Relaxed structures from a DFT study of gaseous TaCl2Br2; name: dibromodichlorotantalum

They can include metastable forms and fragments. An ion may have rearranged or come apart. Learned potentials proposed many of the starting structures.

The neutral form of TaCl2Br2 (2 Br, 2 Cl and 1 Ta atoms, doublet), relaxed in ωB97X-D3(BJ):
5
pbc="F F F"
Ta -0.019 0.029 0.008
Cl -0.417 1.861 -1.276
Cl -1.071 0.473 1.973
Br 2.242 -0.533 0.652
Br -0.735 -1.831 -1.358

The cation of TaCl2Br2 (2 Br, 2 Cl and 1 Ta atoms, charge +1, singlet), relaxed in ωB97X-D3(BJ):
5
pbc="F F F"
Ta -0.017 0.027 0.008
Cl -0.235 1.796 -1.288
Cl -1.094 0.362 1.902
Br 2.253 -0.337 0.455
Br -0.907 -1.847 -1.077

The anion of TaCl2Br2 (2 Br, 2 Cl and 1 Ta atoms, charge -1, triplet), relaxed in ωB97X-D3(BJ):
5
pbc="F F F"
Ta 0.023 -0.041 -0.015
Cl 0.922 -0.326 -2.185
Cl 0.46 -1.943 1.322
Br 1.054 1.983 1.063
Br -2.459 0.326 -0.184
